Relaxed crystal structures

Mg2V2O7 (P-1), relaxed in r2SCAN:
{"group": "P-1", "cell": {"a": 6.063, "b": 6.584, "c": 7.056, "alpha": 78.31, "beta": 67.19, "gamma": 77.03}, "sites": [["Mg", "2i", 0.2904, 0.4691, 0.2058], ["Mg", "2i", 0.225, 0.8557, 0.8742], ["V", "2i", 0.2322, 0.9473, 0.3459], ["V", "2i", 0.2664, 0.363, 0.7602], ["O", "2i", 0.0808, 0.9398, 0.6343], ["O", "2i", 0.1347, 0.1645, 0.9311], ["O", "2i", 0.0675, 0.5043, 0.6574], ["O", "2i", 0.2772, 0.7892, 0.1692], ["O", "2i", 0.3368, 0.532, 0.8903], ["O", "2i", 0.3884, 0.1495, 0.2438], ["O", "2i", 0.4834, 0.7457, 0.4317]]}
